Relaxed structures from a DFT study of F on O's site in Sc2O3 (Ia-3)

They can include metastable forms and reference structures, such as a clean host or a free molecule. Learned potentials proposed many of the starting structures, and made any amorphous part.

A periodic cell (FO95Sc64, charge +1), relaxed in HSE06:
160
Lattice="0 9.8249 9.8249 -9.8249 -9.8249 0 0 -9.8249 9.8249" pbc="T T T"
O -1.516 -1.163 1.072
O -3.842 -3.397 1.164
O -6.08 -5.988 1.523
Sc -7.362 -7.37 2.454
Sc -4.559 -4.912 2.456
Sc -2.459 -2.458 2.455
Sc -0.355 -0.006 2.46
O -6.08 -3.847 3.398
O -3.75 -1.068 3.396
O -8.663 -8.758 3.469
O -5.97 -8.324 3.739
O -3.847 -6.431 3.746
O -8.318 -6.081 3.845
O -3.397 -3.747 3.842
O -1.073 -1.51 3.752
O -1.527 1.174 3.836
Sc -0.065 2.515 4.475
Sc -4.914 -2.457 4.557
Sc -7.305 -9.527 4.862
Sc -2.456 -5.265 4.911
Sc -7.372 -4.557 4.916
Sc -2.468 -0.355 4.912
Sc -4.91 -7.365 5.26
Sc -0.006 -2.454 5.263
O -8.326 -10.931 6.004
O -3.416 -8.659 5.981
O -6.444 -6.087 5.998
O -1.514 -3.744 5.978
O -3.394 1.165 5.981
F -8.797 -8.265 6.099
O -1.074 -6.428 6.079
O -5.981 -3.398 6.078
O -3.845 -1.517 6.077
O -1.041 3.369 6.062
O -8.657 -13.649 6.427
O -6.123 -8.759 6.421
O -3.754 -5.979 6.425
O -8.658 -3.843 6.432
O -1.17 -1.074 6.439
Sc -7.352 -12.29 7.366
Sc -4.564 -9.831 7.37
Sc -2.46 -7.366 7.369
Sc -5.256 -4.888 7.361
Sc -0.352 -4.91 7.369
Sc -7.371 -2.451 7.372
Sc -2.465 -2.463 7.369
Sc -4.562 0 7.369
Sc -2.458 2.449 7.368
Sc -0.345 4.914 7.368
Sc -9.501 -9.922 7.455
Sc -7.277 -7.331 7.454
O -8.66 -15.803 8.309
O -6.082 -10.894 8.31
O -1.171 -8.754 8.307
O -8.639 -5.994 8.303
O -3.747 -3.843 8.308
O -6.079 -1.068 8.31
O -1.157 1.059 8.306
O -8.763 -11.362 8.672
O -8.305 -8.675 8.711
O -3.854 -8.311 8.658
O -5.964 -6.423 8.669
O -1.072 -3.394 8.662
O -8.757 -1.515 8.663
O -3.836 1.518 8.657
O -1.503 3.741 8.747
O -1.064 6.425 8.658
O -6.43 -13.571 8.752
O -3.398 -10.99 8.752
O -1.52 -6.077 8.754
O -6.427 -3.747 8.757
O -3.396 -1.166 8.756
Sc -4.908 -12.285 9.473
Sc -9.822 -7.37 9.469
Sc -0.002 -7.369 9.471
Sc -4.912 -2.453 9.475
Sc -7.367 -15.095 9.823
Sc -7.357 -10.182 9.838
Sc -2.455 -9.475 9.819
Sc -7.37 -5.248 9.844
Sc -2.456 -4.56 9.824
Sc -7.371 -0.35 9.823
Sc -2.459 0.35 9.828
Sc -2.453 5.262 9.824
Sc -4.904 -7.375 10.192
Sc -0.008 -2.469 10.196
Sc -4.91 2.459 10.175
Sc -0.005 7.374 10.178
O -8.306 -13.576 10.897
O -6.437 -8.658 10.888
O -3.399 -6.081 10.892
O -8.31 -3.742 10.896
O -1.517 -1.168 10.895
O -6.43 1.165 10.896
O -3.395 3.745 10.891
O -8.752 -16.262 10.996
O -5.982 -11.341 10.991
O -1.068 -8.309 10.994
O -8.757 -6.424 10.986
O -3.842 -3.398 10.992
O -5.981 -1.518 10.992
O -1.065 1.516 10.986
O -8.658 -10.896 11.341
O -3.752 -8.759 11.339
O -6.08 -5.98 11.341
O -1.164 -3.848 11.345
O -3.743 1.067 11.337
O -1.166 5.984 11.341
O -8.657 -1.06 11.352
Sc -9.46 -14.725 12.269
Sc -7.366 -12.281 12.286
Sc -5.27 -9.828 12.287
Sc -7.373 -7.367 12.286
Sc -2.478 -7.377 12.265
Sc -9.479 -4.912 12.285
Sc -4.561 -4.912 12.28
Sc -7.37 -2.466 12.271
Sc -2.455 -2.455 12.282
Sc -5.246 -0.005 12.26
Sc -0.352 0 12.284
Sc -2.453 2.458 12.28
O -8.661 -8.754 13.221
O -1.172 -5.979 13.204
O -6.077 -3.843 13.221
O -3.746 -1.075 13.22
O -1.168 3.844 13.22
O -8.754 -13.222 13.573
O -5.983 -8.308 13.569
O -3.845 -6.429 13.57
O -8.755 -3.388 13.573
O -1.069 -1.518 13.573
O -6.431 -10.991 13.668
O -8.311 -6.075 13.669
O -3.392 -3.752 13.672
O -6.421 -1.175 13.669
O -1.52 1.166 13.669
Sc -4.896 -2.47 14.386
Sc -0.002 2.456 14.387
Sc -7.371 -9.472 14.739
Sc -2.468 -5.262 14.742
Sc -7.369 -4.559 14.736
Sc -2.457 -0.352 14.738
Sc -4.915 -7.37 15.089
Sc -0.001 -2.454 15.092
O -8.31 -10.99 15.808
O -6.425 -6.075 15.807
O -1.514 -3.76 15.81
O -8.757 -8.307 15.904
O -5.981 -3.391 15.903
O -3.845 -1.518 15.903
O -6.078 -8.754 16.253
O -3.736 -5.982 16.255
O -1.168 -1.072 16.254
Sc -9.474 -9.823 17.193
Sc -7.37 -7.369 17.192
Sc -5.262 -4.916 17.196
Sc -2.454 -2.459 17.194
O -3.745 -3.846 18.134
O -5.98 -6.428 18.485
O -8.311 -8.657 18.581

A periodic cell (FO95Sc64, net moment 1 μB), relaxed in HSE06:
160
Lattice="0 9.8249 9.8249 -9.8249 -9.8249 0 0 -9.8249 9.8249" pbc="T T T"
O -1.511 -1.163 1.075
O -3.848 -3.395 1.165
O -6.078 -5.977 1.516
Sc -4.546 -4.92 2.446
Sc -7.37 -7.369 2.461
Sc -2.458 -2.447 2.452
Sc -0.354 0.005 2.458
O -8.661 -8.751 3.394
O -6.069 -3.856 3.393
O -3.753 -1.07 3.405
O -5.983 -8.305 3.735
O -3.847 -6.423 3.739
O -1.073 -1.515 3.749
O -8.313 -6.073 3.846
O -3.398 -3.744 3.842
O -1.521 1.166 3.844
Sc -4.898 -2.456 4.572
Sc -0.001 2.452 4.566
Sc -7.373 -9.477 4.916
Sc -2.458 -5.259 4.911
Sc -7.374 -4.573 4.934
Sc -2.454 -0.348 4.913
Sc -4.914 -7.369 5.259
Sc -0.003 -2.457 5.263
O -8.321 -11.002 5.992
O -3.398 -8.652 5.986
O -6.421 -6.078 5.982
O -1.524 -3.744 5.983
O -3.396 1.163 5.986
O -8.76 -8.32 6.082
O -1.054 -6.418 6.066
O -5.983 -3.394 6.074
O -3.845 -1.518 6.084
O -1.071 3.396 6.079
O -8.67 -13.688 6.415
O -6.081 -8.755 6.387
O -3.738 -5.974 6.419
O -8.659 -3.843 6.424
O -1.171 -1.07 6.436
Sc -7.383 -12.319 7.367
Sc -9.48 -9.824 7.377
Sc -4.59 -9.759 7.442
Sc -7.331 -7.398 7.403
Sc -2.437 -7.368 7.36
Sc -5.26 -4.912 7.367
Sc -0.35 -4.924 7.357
Sc -7.365 -2.455 7.373
Sc -2.463 -2.457 7.364
Sc -4.559 0.002 7.376
Sc -2.457 2.458 7.368
Sc -0.352 4.913 7.37
O -6.034 -11.025 8.189
O -8.654 -15.809 8.306
O -1.137 -8.754 8.304
O -8.66 -5.973 8.316
O -3.741 -3.843 8.308
O -6.073 -1.068 8.31
O -1.178 1.071 8.314
O -8.715 -11.314 8.709
O -3.745 -8.246 8.664
O -5.976 -6.387 8.656
O -1.498 -6.071 8.749
O -1.059 -3.392 8.651
O -8.752 -1.518 8.66
O -3.844 1.514 8.663
O -1.069 6.433 8.66
O -6.431 -13.608 8.756
O -3.394 -10.979 8.77
O -8.353 -8.638 8.754
O -6.428 -3.733 8.757
O -3.387 -1.168 8.766
O -1.523 3.752 8.754
Sc -4.905 -12.305 9.45
Sc -9.82 -17.194 9.471
Sc -4.913 -2.457 9.475
Sc -0.003 2.473 9.474
Sc -7.145 -10.053 9.629
Sc -7.367 -15.099 9.82
Sc -2.446 -9.461 9.824
Sc -7.37 -5.256 9.826
Sc -2.474 -4.586 9.827
Sc -7.367 -0.354 9.828
Sc -2.453 0.354 9.822
Sc -2.451 5.272 9.818
Sc -4.971 -7.445 10.135
Sc -0.024 -2.494 10.12
Sc -4.918 2.45 10.177
Sc 0 7.373 10.179
O -8.312 -13.537 10.886
O -3.398 -6.084 10.891
O -8.312 -3.741 10.895
O -1.451 -1.159 10.891
O -6.431 1.167 10.894
O -3.398 3.749 10.887
O -8.757 -16.239 10.993
O -6.012 -11.329 10.951
O -6.485 -8.661 10.987
O -1.068 -8.303 10.992
O -8.766 -6.421 10.999
O -3.84 -3.395 10.988
O -5.98 -1.516 10.991
O -1.081 1.528 11.003
O -3.763 -8.773 11.337
O -6.089 -5.99 11.34
O -1.167 -3.847 11.327
O -8.658 -1.065 11.344
O -3.746 1.066 11.342
O -1.171 5.985 11.343
F -8.669 -10.891 11.442
Sc -9.478 -14.737 12.283
Sc -7.287 -12.358 12.294
Sc -5.281 -9.826 12.286
Sc -7.373 -7.355 12.295
Sc -2.474 -7.367 12.269
Sc -9.478 -4.906 12.28
Sc -4.565 -4.93 12.267
Sc -7.367 -2.457 12.283
Sc -2.458 -2.464 12.281
Sc -5.268 -0.002 12.284
Sc -0.435 0.06 12.344
Sc -2.472 2.475 12.276
O -8.686 -8.778 13.215
O -1.169 -5.979 13.218
O -6.079 -3.849 13.214
O -3.746 -1.074 13.213
O -1.173 3.846 13.217
O -8.738 -13.207 13.559
O -5.993 -8.318 13.596
O -3.85 -6.434 13.572
O -8.757 -3.394 13.57
O -1.076 -1.508 13.576
O -6.438 -11.012 13.653
O -8.325 -6.08 13.682
O -3.39 -3.75 13.659
O -6.43 -1.169 13.671
O -1.542 1.173 13.675
Sc -4.912 -2.459 14.392
Sc 0 2.468 14.39
Sc -7.373 -9.479 14.742
Sc -2.457 -5.265 14.735
Sc -7.366 -4.565 14.731
Sc -2.489 -0.363 14.769
Sc -4.913 -7.376 15.093
Sc 0 -2.454 15.09
O -8.305 -10.995 15.806
O -6.43 -6.09 15.804
O -1.514 -3.744 15.802
O -8.753 -8.312 15.897
O -5.987 -3.422 15.895
O -3.839 -1.525 15.9
O -6.08 -8.768 16.26
O -3.747 -5.985 16.253
O -1.162 -1.068 16.256
Sc -9.465 -9.827 17.197
Sc -7.366 -7.376 17.193
Sc -5.267 -4.925 17.187
Sc -2.466 -2.442 17.189
O -3.745 -3.847 18.128
O -5.983 -6.445 18.485
O -8.299 -8.66 18.582

A periodic cell (FO95Sc64, charge -1), relaxed in HSE06:
160
Lattice="0 9.8249 9.8249 -9.8249 -9.8249 0 0 -9.8249 9.8249" pbc="T T T"
O -1.567 -1.139 1.095
O -3.847 -3.39 1.168
O -6.077 -5.97 1.516
Sc -7.353 -7.362 2.442
Sc -2.431 -2.446 2.436
Sc -0.367 -0.05 2.407
Sc -4.549 -4.901 2.462
O -8.651 -8.765 3.364
O -6.073 -3.84 3.384
O -3.751 -1.066 3.407
O -5.981 -8.299 3.74
O -3.84 -6.431 3.742
O -8.3 -6.094 3.828
O -3.396 -3.749 3.848
O -1.069 -1.522 3.755
O -1.513 1.156 3.829
Sc -9.77 -7.439 4.471
Sc -4.921 -2.465 4.573
Sc -7.36 -9.476 4.912
Sc -2.453 -5.266 4.913
Sc -7.351 -4.564 4.911
Sc -2.461 -0.352 4.911
Sc -4.908 -7.367 5.259
Sc -0.004 -2.459 5.277
O -8.313 -10.986 5.986
O -3.393 -8.655 5.981
O -8.782 -8.315 6.043
O -6.418 -6.096 5.966
O -1.518 -3.748 5.987
O -3.393 1.173 6
F -1.107 3.248 6.038
O -1.064 -6.43 6.081
O -5.978 -3.423 6.083
O -3.848 -1.516 6.084
O -8.652 -3.861 6.337
O -8.661 -13.669 6.447
O -6.079 -8.777 6.406
O -3.738 -5.982 6.423
O -1.173 -1.066 6.433
Sc -7.378 -12.28 7.374
Sc -9.481 -9.828 7.363
Sc -4.566 -9.817 7.373
Sc -7.351 -7.39 7.368
Sc -2.46 -7.371 7.375
Sc -5.25 -4.912 7.371
Sc -0.356 -4.914 7.372
Sc -2.456 -2.459 7.375
Sc -4.589 -0.031 7.37
Sc -7.47 -2.557 7.482
Sc -2.537 2.449 7.45
Sc -0.182 5.145 7.644
O -8.688 -6.126 8.204
O -8.659 -15.799 8.306
O -6.096 -10.891 8.308
O -1.173 -8.751 8.308
O -3.715 -3.846 8.306
O -6.084 -1.069 8.339
O -1.192 1.082 8.299
O -6.004 -6.426 8.643
O -8.772 -11.351 8.658
O -3.437 -10.976 8.748
O -8.32 -8.697 8.744
O -3.856 -8.294 8.656
O -1.063 -3.395 8.665
O -8.77 -1.412 8.664
O -3.863 1.518 8.671
O -1.514 3.788 8.724
O -1.248 6.576 8.713
O -6.45 -13.571 8.757
O -1.517 -6.075 8.757
O -6.33 -3.746 8.778
O -3.389 -1.159 8.753
Sc -0.006 2.455 9.448
Sc -4.924 -12.273 9.47
Sc -0.004 -7.369 9.469
Sc -4.91 -2.448 9.485
Sc -7.533 -5.157 9.702
Sc -7.377 -15.089 9.82
Sc -7.378 -10.182 9.825
Sc -2.465 -9.48 9.831
Sc -2.457 -4.56 9.827
Sc -7.372 -0.336 9.827
Sc -2.458 0.343 9.839
Sc -2.472 5.294 9.829
Sc -9.686 -2.618 10.088
Sc -9.824 -12.287 10.18
Sc -4.949 -7.338 10.174
Sc -4.92 2.469 10.193
O -8.311 -13.575 10.889
O -6.44 -8.664 10.887
O -3.391 -6.072 10.896
O -1.52 -1.172 10.891
O -6.421 1.181 10.894
O -3.397 3.748 10.893
O -8.758 -16.251 10.99
O -5.986 -11.341 10.991
O -1.074 -8.293 10.989
O -8.78 -6.426 10.965
O -3.838 -3.394 11
O -5.968 -1.498 11.014
O -1.075 1.506 10.985
O -8.201 -3.767 11.061
O -8.665 -10.899 11.341
O -3.759 -8.738 11.349
O -8.646 -1.082 11.342
O -3.744 1.072 11.342
O -1.145 5.964 11.345
O -6.064 -6 11.377
O -1.166 -3.851 11.351
Sc -9.471 -14.734 12.286
Sc -7.367 -12.282 12.281
Sc -5.267 -9.821 12.284
Sc -2.468 -7.369 12.278
Sc -7.364 -7.346 12.251
Sc -9.455 -4.912 12.293
Sc -4.59 -4.919 12.266
Sc -2.458 -2.454 12.277
Sc -7.37 -2.436 12.317
Sc -5.259 0.003 12.283
Sc -0.35 0.002 12.284
Sc -2.446 2.463 12.278
O -8.663 -8.76 13.22
O -3.742 -1.07 13.213
O -1.165 3.835 13.23
O -1.158 -5.978 13.281
O -6.066 -3.833 13.256
O -8.757 -13.223 13.543
O -5.983 -8.314 13.573
O -3.844 -6.417 13.576
O -8.755 -3.39 13.622
O -1.072 -1.519 13.562
O -6.434 -10.997 13.669
O -8.304 -6.08 13.671
O -3.387 -3.738 13.683
O -6.408 -1.147 13.699
O -1.519 1.164 13.665
Sc -9.819 -7.371 14.382
Sc -4.921 -2.446 14.391
Sc -7.381 -9.491 14.744
Sc -2.487 -5.209 14.723
Sc -7.369 -4.557 14.743
Sc -2.459 -0.35 14.737
Sc -4.916 -7.375 15.083
Sc -0.002 -2.466 15.078
O -8.342 -10.999 15.804
O -6.418 -6.081 15.805
O -1.5 -3.788 15.845
O -8.751 -8.299 15.901
O -5.986 -3.391 15.914
O -3.872 -1.494 15.89
O -1.188 -1.073 16.238
O -6.081 -8.76 16.254
O -3.722 -5.974 16.254
Sc -9.482 -9.825 17.185
Sc -7.372 -7.372 17.193
Sc -5.279 -4.907 17.198
Sc -2.499 -2.46 17.174
O -3.798 -3.844 18.13
O -5.978 -6.427 18.487
O -8.302 -8.624 18.585

A periodic cell (FO95Sc64, charge +1), relaxed in DD-r2SCAN (23.5% exact exchange):
160
Lattice="0 9.7988 9.7988 -9.7988 -9.7988 0 0 -9.7988 9.7988" pbc="T T T"
O -1.512 -1.16 1.069
O -3.833 -3.387 1.162
O -6.064 -5.972 1.52
Sc -7.342 -7.351 2.448
Sc -4.549 -4.899 2.449
Sc -2.453 -2.452 2.449
Sc -0.352 -0.006 2.453
O -6.064 -3.838 3.389
O -3.739 -1.064 3.386
O -8.64 -8.736 3.461
O -5.954 -8.301 3.729
O -3.837 -6.415 3.736
O -1.07 -1.506 3.741
O -8.295 -6.066 3.838
O -3.388 -3.736 3.833
O -1.523 1.171 3.828
Sc -4.901 -2.451 4.547
Sc -0.062 2.505 4.468
Sc -7.287 -9.503 4.852
Sc -2.45 -5.248 4.898
Sc -7.353 -4.546 4.903
Sc -2.462 -0.352 4.899
Sc -4.897 -7.345 5.244
Sc -0.006 -2.448 5.247
O -8.304 -10.902 5.987
O -3.407 -8.636 5.965
O -6.428 -6.071 5.98
O -1.51 -3.734 5.961
O -3.385 1.162 5.965
O -1.035 3.357 6.049
F -8.769 -8.246 6.082
O -1.07 -6.411 6.064
O -5.965 -3.388 6.062
O -3.836 -1.514 6.061
O -8.634 -13.613 6.411
O -6.107 -8.736 6.405
O -3.744 -5.963 6.408
O -8.634 -3.833 6.415
O -1.168 -1.069 6.422
Sc -7.334 -12.257 7.347
Sc -2.454 -7.347 7.349
Sc -5.24 -4.876 7.342
Sc -0.349 -4.897 7.35
Sc -2.459 -2.457 7.349
Sc -4.552 0 7.35
Sc -2.452 2.443 7.349
Sc -0.342 4.901 7.349
Sc -9.477 -9.892 7.432
Sc -4.553 -9.805 7.35
Sc -7.261 -7.313 7.432
Sc -7.352 -2.444 7.352
O -8.636 -15.76 8.287
O -6.066 -10.864 8.287
O -1.168 -8.732 8.285
O -8.616 -5.978 8.28
O -3.737 -3.834 8.286
O -6.063 -1.064 8.288
O -1.154 1.056 8.283
O -8.74 -11.331 8.648
O -3.845 -8.288 8.635
O -5.948 -6.406 8.646
O -1.068 -3.384 8.639
O -8.734 -1.511 8.64
O -3.827 1.514 8.635
O -1.06 6.408 8.636
O -6.414 -13.534 8.73
O -3.389 -10.961 8.73
O -8.283 -8.651 8.687
O -1.516 -6.061 8.732
O -6.41 -3.736 8.734
O -3.386 -1.163 8.733
O -1.5 3.731 8.726
Sc -9.797 -7.35 9.447
Sc -0.002 -7.349 9.448
Sc -4.895 -12.252 9.45
Sc -4.899 -2.447 9.452
Sc -7.348 -15.052 9.797
Sc -7.339 -10.153 9.811
Sc -2.448 -9.452 9.794
Sc -7.349 -5.233 9.817
Sc -2.45 -4.55 9.798
Sc -7.351 -0.347 9.797
Sc -2.452 0.347 9.802
Sc -2.447 5.246 9.798
Sc -4.897 2.452 10.147
Sc -0.005 7.354 10.149
Sc -4.891 -7.355 10.162
Sc -0.008 -2.462 10.166
O -8.284 -13.54 10.867
O -6.42 -8.634 10.858
O -3.389 -6.065 10.863
O -8.287 -3.731 10.866
O -1.513 -1.166 10.866
O -6.413 1.162 10.868
O -3.386 3.735 10.862
O -8.73 -16.219 10.968
O -5.965 -11.311 10.962
O -1.064 -8.287 10.966
O -8.734 -6.408 10.957
O -3.832 -3.388 10.964
O -5.964 -1.514 10.963
O -1.062 1.512 10.958
O -8.635 -10.866 11.311
O -3.741 -8.736 11.309
O -6.064 -5.963 11.311
O -1.162 -3.839 11.316
O -8.633 -1.056 11.323
O -3.733 1.063 11.307
O -1.163 5.967 11.312
Sc -9.437 -14.686 12.237
Sc -2.471 -7.356 12.234
Sc -4.551 -4.899 12.248
Sc -7.349 -2.459 12.239
Sc -2.448 -2.449 12.25
Sc -5.23 -0.005 12.228
Sc -2.446 2.451 12.248
Sc -7.347 -12.248 12.253
Sc -5.254 -9.802 12.254
Sc -7.354 -7.347 12.253
Sc -9.455 -4.899 12.253
Sc -0.349 0 12.252
O -8.637 -8.731 13.185
O -1.169 -5.964 13.171
O -6.061 -3.834 13.186
O -3.735 -1.072 13.185
O -1.165 3.834 13.185
O -8.732 -13.187 13.537
O -5.966 -8.285 13.533
O -3.834 -6.412 13.534
O -8.732 -3.378 13.536
O -1.066 -1.514 13.537
O -6.414 -10.962 13.633
O -8.289 -6.059 13.633
O -3.382 -3.742 13.636
O -6.404 -1.172 13.634
O -1.516 1.163 13.634
Sc -4.884 -2.463 14.35
Sc -0.002 2.449 14.351
Sc -7.351 -9.448 14.7
Sc -2.46 -5.247 14.703
Sc -7.349 -4.549 14.697
Sc -2.45 -0.349 14.699
Sc -4.902 -7.351 15.047
Sc -0.001 -2.448 15.05
O -8.288 -10.962 15.766
O -6.408 -6.059 15.764
O -1.51 -3.75 15.768
O -8.734 -8.284 15.862
O -5.965 -3.382 15.861
O -3.836 -1.515 15.862
O -6.062 -8.731 16.211
O -3.725 -5.966 16.212
O -1.166 -1.068 16.212
Sc -9.451 -9.797 17.148
Sc -7.35 -7.349 17.147
Sc -2.448 -2.452 17.149
Sc -5.246 -4.903 17.15
O -3.735 -3.836 18.086
O -5.963 -6.411 18.436
O -8.288 -8.634 18.532

A periodic cell (FO95Sc64, net moment 1 μB), relaxed in DD-r2SCAN (23.5% exact exchange):
160
Lattice="0 9.7988 9.7988 -9.7988 -9.7988 0 0 -9.7988 9.7988" pbc="T T T"
O -1.51 -1.161 1.073
O -3.841 -3.387 1.165
O -6.064 -5.962 1.515
Sc -4.539 -4.908 2.443
Sc -2.454 -2.441 2.448
Sc -7.353 -7.35 2.457
Sc -0.353 0.003 2.453
O -8.64 -8.729 3.387
O -6.055 -3.847 3.386
O -3.746 -1.068 3.398
O -5.968 -8.284 3.728
O -3.84 -6.408 3.731
O -1.072 -1.513 3.741
O -8.293 -6.057 3.838
O -3.391 -3.735 3.835
O -1.52 1.163 3.836
Sc -4.888 -2.451 4.563
Sc -0.004 2.445 4.557
Sc -7.356 -9.456 4.905
Sc -2.454 -5.245 4.9
Sc -7.356 -4.562 4.921
Sc -2.45 -0.347 4.902
Sc -4.903 -7.351 5.246
Sc -0.006 -2.452 5.249
O -8.301 -10.974 5.977
O -3.391 -8.629 5.972
O -6.409 -6.063 5.968
O -1.523 -3.735 5.968
O -3.389 1.159 5.972
O -8.74 -8.297 6.069
O -1.053 -6.402 6.052
O -5.969 -3.385 6.06
O -3.838 -1.515 6.071
O -1.07 3.387 6.065
O -8.649 -13.654 6.399
O -6.069 -8.733 6.374
O -3.731 -5.959 6.405
O -8.639 -3.834 6.409
O -1.171 -1.067 6.421
Sc -7.367 -12.288 7.349
Sc -2.432 -7.349 7.342
Sc -0.349 -4.911 7.34
Sc -2.458 -2.451 7.347
Sc -9.458 -9.799 7.36
Sc -4.583 -9.735 7.425
Sc -7.318 -7.377 7.382
Sc -5.246 -4.9 7.35
Sc -7.348 -2.45 7.355
Sc -4.551 0.001 7.359
Sc -2.452 2.45 7.351
Sc -0.352 4.9 7.352
O -6.019 -11.002 8.165
O -8.633 -15.767 8.285
O -1.136 -8.733 8.284
O -8.639 -5.957 8.295
O -3.734 -3.834 8.288
O -6.06 -1.066 8.29
O -1.178 1.066 8.293
O -3.737 -8.225 8.643
O -5.963 -6.373 8.634
O -1.058 -3.384 8.63
O -8.732 -1.515 8.639
O -3.836 1.51 8.642
O -1.069 6.416 8.638
O -6.417 -13.574 8.736
O -8.694 -11.285 8.687
O -3.388 -10.951 8.75
O -8.334 -8.614 8.733
O -1.497 -6.057 8.729
O -6.414 -3.725 8.737
O -3.38 -1.166 8.746
O -1.522 3.741 8.733
Sc -4.896 -12.274 9.428
Sc -9.796 -17.149 9.45
Sc -4.902 -2.451 9.454
Sc -0.006 2.465 9.453
Sc -7.125 -10.023 9.605
Sc -7.35 -15.059 9.797
Sc -2.441 -9.439 9.799
Sc -7.353 -5.241 9.803
Sc -2.469 -4.576 9.802
Sc -7.349 -0.352 9.804
Sc -2.448 0.35 9.798
Sc -2.448 5.255 9.794
Sc -4.96 -7.427 10.108
Sc -0.023 -2.486 10.094
Sc -4.907 2.442 10.15
Sc -0.002 7.352 10.152
O -8.291 -13.502 10.858
O -5.998 -11.3 10.924
O -3.394 -6.071 10.862
O -8.292 -3.732 10.867
O -1.447 -1.156 10.863
O -6.417 1.163 10.867
O -3.391 3.737 10.86
O -8.737 -16.198 10.967
O -6.472 -8.638 10.965
O -1.067 -8.281 10.966
O -8.746 -6.405 10.972
O -3.832 -3.387 10.961
O -5.966 -1.514 10.965
O -1.079 1.523 10.976
O -3.755 -8.752 11.309
O -6.076 -5.975 11.312
O -1.166 -3.838 11.299
O -8.637 -1.062 11.316
O -3.737 1.061 11.314
O -1.171 5.968 11.315
F -8.646 -10.864 11.408
Sc -2.47 -7.349 12.238
Sc -9.458 -4.894 12.25
Sc -4.557 -4.917 12.236
Sc -2.453 -2.459 12.25
Sc -2.468 2.466 12.246
Sc -9.458 -14.698 12.252
Sc -7.272 -12.323 12.26
Sc -5.268 -9.8 12.257
Sc -7.356 -7.336 12.267
Sc -7.35 -2.452 12.253
Sc -5.254 -0.003 12.254
Sc -0.431 0.056 12.31
O -8.663 -8.759 13.181
O -1.169 -5.963 13.184
O -6.066 -3.84 13.18
O -3.737 -1.071 13.18
O -1.173 3.834 13.183
O -8.718 -13.171 13.524
O -3.843 -6.418 13.537
O -8.736 -3.386 13.535
O -1.073 -1.505 13.539
O -6.424 -10.983 13.619
O -5.979 -8.296 13.563
O -8.306 -6.065 13.649
O -3.383 -3.74 13.625
O -6.415 -1.167 13.637
O -1.539 1.169 13.64
Sc -4.901 -2.454 14.359
Sc -0.004 2.458 14.355
Sc -7.355 -9.457 14.705
Sc -2.454 -5.25 14.697
Sc -7.349 -4.556 14.694
Sc -2.484 -0.36 14.731
Sc -0.002 -2.448 15.049
Sc -4.902 -7.357 15.053
O -8.285 -10.967 15.766
O -6.416 -6.076 15.763
O -1.514 -3.734 15.762
O -8.733 -8.291 15.857
O -5.973 -3.415 15.855
O -3.833 -1.52 15.862
O -6.066 -8.747 16.22
O -3.739 -5.97 16.212
O -1.162 -1.065 16.214
Sc -7.349 -7.357 17.149
Sc -5.254 -4.913 17.144
Sc -2.462 -2.436 17.146
Sc -9.444 -9.802 17.153
O -3.737 -3.839 18.081
O -5.969 -6.43 18.437
O -8.278 -8.638 18.535
